Relaxed crystal structures

Sc5P4S (I4/m), relaxed in r2SCAN:
{"group": "I4/m", "cell": {"a": 8.378, "c": 5.292}, "sites": [["Sc", "2a", 0, 0, 0], ["Sc", "8h", 0.1961, 0.3983, 0], ["P", "8h", 0.1008, 0.7013, 0], ["S", "2b", 0, 0, 0.5]]}

Pr5As4S (I4/m), relaxed in r2SCAN:
{"group": "I4/m", "cell": {"a": 9.552, "c": 6.039}, "sites": [["Pr", "2a", 0, 0, 0], ["Pr", "8h", 0.1996, 0.3995, 0], ["As", "8h", 0.0992, 0.7011, 0], ["S", "2b", 0, 0, 0.5]]}

Dy5P4S (I4/m), relaxed in r2SCAN:
{"group": "I4/m", "cell": {"a": 8.911, "c": 5.629}, "sites": [["Dy", "2a", 0, 0, 0], ["Dy", "8h", 0.1964, 0.3984, 0], ["P", "8h", 0.1004, 0.7014, 0], ["S", "2b", 0, 0, 0.5]]}

Th5Ge4S (I4/m), relaxed in r2SCAN:
{"group": "I4/m", "cell": {"a": 9.547, "c": 6.027}, "sites": [["Th", "2a", 0, 0, 0], ["Th", "8h", 0.1993, 0.4, 0], ["Ge", "8h", 0.0998, 0.7018, 0], ["S", "2b", 0, 0, 0.5]]}

Sc5Se4S (I4/m), relaxed in PBEsol:
{"group": "I4/m", "cell": {"a": 8.476, "c": 5.333}, "sites": [["Sc", "2a", 0, 0, 0], ["Sc", "8h", 0.2252, 0.4043, 0], ["Se", "8h", 0.0925, 0.6956, 0], ["S", "2b", 0, 0, 0.5]]}
